Relaxed surfaces of BeGa2Se4 (I-4)

Miller indices refer to the conventional cell with roughly a = 5.4 Å, c = 10.6 Å. A slab's termination, or an adsorbate's site, needn't be the most stable one. Unless it was free, the lattice is the bulk crystal's, which may come from another functional.

A (101) slab (3 Be, 6 Ga and 12 Se atoms), relaxed in r2SCAN+rVV10 with the first 7 atoms held:
21
Lattice="5.3461 0 0 -2.6731 6.0233 0 0 0 27.2455" pbc="T T F"
Se 1.49 5.475 11.761
Be 2.673 3.651 12.361
Se 1.326 1.9 12.814
Ga 2.673 0.046 13.559
Se -1.49 4.279 14.175
Ga 0 2.464 14.756
Se 4.02 0.577 15.485
Se 4.147 1.778 6.917
Be 5.037 0.242 8.042
Se 1.326 4.324 7.995
Ga 2.745 2.445 8.631
Se 1.26 0.68 9.474
Ga -0.024 4.8 9.938
Se 3.983 2.963 10.704
Se 1.485 3.07 16.591
Be 2.702 1.302 17.127
Se -1.215 5.478 17.587
Ga 0.077 3.573 18.455
Se 3.83 1.852 19.071
Ga 2.382 5.853 19.078
Se 1.368 4.216 20.356

A (100) slab (4 Be, 8 Ga and 16 Se atoms), relaxed in r2SCAN+rVV10:
28
Lattice="5.3461 0 0 0 10.7953 0 0 0 24.9396" pbc="T T F"
Se 4.051 9.54 6.906
Se 1.429 6.587 7.031
Ga 0.016 8.009 8.179
Be 2.344 5.795 8.74
Ga 3.01 10.363 8.776
Se 1.308 4.037 9.608
Se 4.177 1.408 9.762
Se 3.913 6.825 9.805
Se 1.22 9.409 9.918
Ga 2.652 2.719 11.131
Ga 5.308 5.396 11.123
Be 0.032 0.054 11.152
Se 4.016 9.447 12.314
Se 1.472 6.774 12.438
Se 1.201 1.376 12.502
Se 4.003 4.05 12.626
Be 2.641 5.452 13.787
Ga 0.021 8.117 13.808
Ga 2.712 10.794 13.817
Se 1.453 4.012 15.022
Se 4.106 1.428 15.135
Se 3.842 6.806 15.178
Se 1.365 9.435 15.332
Be 0.33 0.398 16.199
Ga 5.009 4.966 16.164
Ga 2.657 2.611 16.76
Se 1.244 1.189 17.908
Se 3.968 4.142 18.033

A (103) slab (4 Be, 8 Ga and 16 Se atoms), relaxed in r2SCAN+rVV10 with the first 12 atoms held:
28
Lattice="5.3461 0 0 -2.6731 9.6665 0 0 0 25.0737" pbc="T T F"
Ga 2.673 3.81 10.258
Se 1.183 5.674 10.653
Ga 2.673 7.535 11.004
Se 1.326 9.514 11.276
Be 0 1.593 11.751
Se 4.163 3.474 12.133
Se -1.326 7.042 12.94
Ga 0 9.042 13.243
Se 1.183 1.239 13.638
Ga 2.673 3.1 13.99
Se 1.326 5.079 14.261
Be 2.673 6.824 14.736
Se 1.085 6.343 6.807
Se 4.3 0.563 6.889
Ga 2.312 8.089 7.607
Se 3.96 4.22 8.217
Ga -0.232 2.157 8.331
Be 0.056 5.978 8.691
Se -1.2 7.889 9.12
Se 1.408 1.747 9.957
Se 1.507 8.733 15.098
Se 4.03 2.601 15.885
Ga 0.065 4.606 16.342
Se -1.517 6.49 16.654
Ga -0.284 8.521 16.68
Be 2.341 2.47 17.326
Se 1.553 0.559 17.904
Se 1.328 4.115 18.212

A (102) slab (6 Be, 12 Ga and 24 Se atoms), relaxed in r2SCAN+rVV10 with the first 14 atoms held:
42
Lattice="5.3461 0 0 0 15.1942 0 0 0 23.6543" pbc="T T F"
Se 3.999 5.866 10.768
Ga 0 0.073 10.891
Se 3.856 1.978 10.911
Ga 0 3.871 10.891
Be 0 7.67 10.891
Se 4.163 9.59 10.896
Se 4.02 13.246 10.987
Se 1.326 11.582 12.668
Se 1.49 0.112 12.795
Ga 2.673 5.789 12.79
Se 1.183 7.694 12.811
Ga 2.673 9.587 12.79
Be 2.673 13.386 12.79
Se 1.347 3.768 12.886
Se 4.305 5.75 6.326
Se 3.723 1.958 6.998
Se 3.968 9.62 6.97
Se 4.056 13.213 6.959
Ga 4.98 3.781 7.466
Ga 5.081 7.576 7.461
Be 5.028 11.492 7.609
Se 1.297 0.163 8.836
Be 2.701 1.91 8.926
Ga 2.772 13.446 8.892
Se 1.47 3.91 8.992
Ga 2.617 9.595 9.04
Se 1.405 7.484 9.111
Se 1.221 11.499 9.107
Se 4.101 2.083 14.517
Be 5.314 3.933 14.677
Se 4.19 5.867 14.676
Ga 0.05 15.139 14.728
Se 4.019 9.436 14.758
Ga 0.066 11.488 14.79
Se 3.827 13.354 14.764
Ga 2.341 1.985 16.042
Ga 2.419 6.011 16.247
Be 2.351 9.623 16.196
Se 1.163 3.987 16.638
Se 1.31 0.072 16.761
Se 1.289 11.36 16.759
Se 1.557 7.865 17.179
